Relaxed structures from a DFT study of the reaction Ir(MeCp)(chd)* → Ir(cyclo[C(CH2)CHCHCHCH])(chd)* + H* on Ir(111) precovered with 3.7 NH per nm²

They can include metastable forms and reference structures, such as a clean host or a free molecule. Learned potentials proposed many of the starting structures, and made any amorphous part.

A slab (H6Ir150N6), relaxed in rev-vdW-DF2 with the first 100 atoms held:
162
Lattice="13.643 0 0 -6.8215 11.8152 0 0 0 32.5" pbc="T T F"
Ir 1.364 0.788 6
Ir 4.093 0.788 6
Ir 6.821 0.788 6
Ir 9.55 0.788 6
Ir 12.279 0.788 6
Ir 0 3.151 6
Ir 2.729 3.151 6
Ir 5.457 3.151 6
Ir 8.186 3.151 6
Ir 10.914 3.151 6
Ir -1.364 5.514 6
Ir 1.364 5.514 6
Ir 4.093 5.514 6
Ir 6.822 5.514 6
Ir 9.55 5.514 6
Ir -2.729 7.877 6
Ir 0 7.877 6
Ir 2.729 7.877 6
Ir 5.457 7.877 6
Ir 8.186 7.877 6
Ir -4.093 10.24 6
Ir -1.364 10.24 6
Ir 1.364 10.24 6
Ir 4.093 10.24 6
Ir 6.822 10.24 6
Ir 0 0 8.228
Ir 2.729 0 8.228
Ir 5.457 0 8.228
Ir 8.186 0 8.228
Ir 10.914 0 8.228
Ir -1.364 2.363 8.228
Ir 1.364 2.363 8.228
Ir 4.093 2.363 8.228
Ir 6.822 2.363 8.228
Ir 9.55 2.363 8.228
Ir -2.729 4.726 8.228
Ir 0 4.726 8.228
Ir 2.729 4.726 8.228
Ir 5.457 4.726 8.228
Ir 8.186 4.726 8.228
Ir -4.093 7.089 8.228
Ir -1.364 7.089 8.228
Ir 1.364 7.089 8.228
Ir 4.093 7.089 8.228
Ir 6.821 7.089 8.228
Ir -5.457 9.452 8.228
Ir -2.729 9.452 8.228
Ir 0 9.452 8.228
Ir 2.729 9.452 8.228
Ir 5.457 9.452 8.228
Ir 0 1.575 10.456
Ir 2.729 1.575 10.456
Ir 5.457 1.575 10.456
Ir 8.186 1.575 10.456
Ir 10.914 1.575 10.456
Ir -1.364 3.938 10.456
Ir 1.364 3.938 10.456
Ir 4.093 3.938 10.456
Ir 6.822 3.938 10.456
Ir 9.55 3.938 10.456
Ir -2.729 6.301 10.456
Ir 0 6.301 10.456
Ir 2.729 6.301 10.456
Ir 5.457 6.301 10.456
Ir 8.186 6.301 10.456
Ir -4.093 8.665 10.456
Ir -1.364 8.665 10.456
Ir 1.364 8.665 10.456
Ir 4.093 8.665 10.456
Ir 6.821 8.665 10.456
Ir -5.457 11.027 10.456
Ir -2.729 11.027 10.456
Ir 0 11.027 10.456
Ir 2.729 11.027 10.456
Ir 5.457 11.027 10.456
Ir 1.364 0.788 12.684
Ir 4.093 0.788 12.684
Ir 6.821 0.788 12.684
Ir 9.55 0.788 12.684
Ir 12.279 0.788 12.684
Ir 0 3.151 12.684
Ir 2.729 3.151 12.684
Ir 5.457 3.151 12.684
Ir 8.186 3.151 12.684
Ir 10.914 3.151 12.684
Ir -1.364 5.514 12.684
Ir 1.364 5.514 12.684
Ir 4.093 5.514 12.684
Ir 6.822 5.514 12.684
Ir 9.55 5.514 12.684
Ir -2.729 7.877 12.684
Ir 0 7.877 12.684
Ir 2.729 7.877 12.684
Ir 5.457 7.877 12.684
Ir 8.186 7.877 12.684
Ir -4.093 10.24 12.684
Ir -1.364 10.24 12.684
Ir 1.364 10.24 12.684
Ir 4.093 10.24 12.684
Ir 6.822 10.24 12.684
Ir 0.008 -0.001 14.927
Ir 2.73 0.003 14.863
Ir 5.458 0.01 14.925
Ir -1.359 2.361 14.885
Ir 1.368 2.361 14.904
Ir 4.087 2.363 14.909
Ir 6.827 2.361 14.898
Ir 9.552 2.354 14.903
Ir -2.724 4.717 14.898
Ir 0.007 4.729 14.906
Ir 2.72 4.731 14.918
Ir 5.452 4.723 14.892
Ir 8.18 4.722 14.901
Ir -4.092 7.085 14.89
Ir -1.358 7.091 14.902
Ir 1.364 7.089 14.861
Ir 4.085 7.087 14.926
Ir 6.815 7.091 14.905
Ir 2.73 9.449 14.926
Ir -5.462 9.461 14.919
Ir -2.731 9.463 14.899
Ir 0.008 9.457 14.917
Ir 5.455 9.452 14.855
Ir 1.365 11.814 14.861
Ir 4.095 11.807 14.92
Ir 2.729 1.56 17.148
Ir 5.471 1.595 17.139
Ir 10.908 1.575 17.071
Ir 9.551 3.94 17.069
Ir -2.71 6.285 17.069
Ir 5.468 6.307 17.075
Ir 8.181 6.294 17.074
Ir -4.093 8.609 17.079
Ir -1.404 8.673 17.077
Ir 1.377 8.656 17.136
Ir 4.103 8.671 17.134
Ir -5.453 11.027 17.129
Ir 2.732 11.018 17.143
Ir 5.464 11.071 17.148
Ir -0.047 1.562 17.163
Ir 8.221 1.609 17.167
Ir 1.398 3.902 17.159
Ir -1.409 3.973 17.182
Ir 4.052 3.954 17.175
Ir 6.873 3.955 17.169
Ir -0.048 6.315 17.163
Ir 2.771 6.262 17.159
Ir 6.894 8.62 17.178
Ir -2.677 10.993 17.174
Ir -0.037 11.006 17.152
N 8.174 -0.001 18.378
N -0.021 3.156 18.401
N 5.463 3.182 18.396
N 1.375 7.064 18.376
N 5.495 9.454 18.368
N -4.071 11.784 18.387
H -0.023 3.161 19.424
H 5.471 3.184 19.42
H 1.384 7.069 19.4
H 5.497 9.457 19.392
H -4.069 11.769 19.412
H 1.356 11.805 19.403
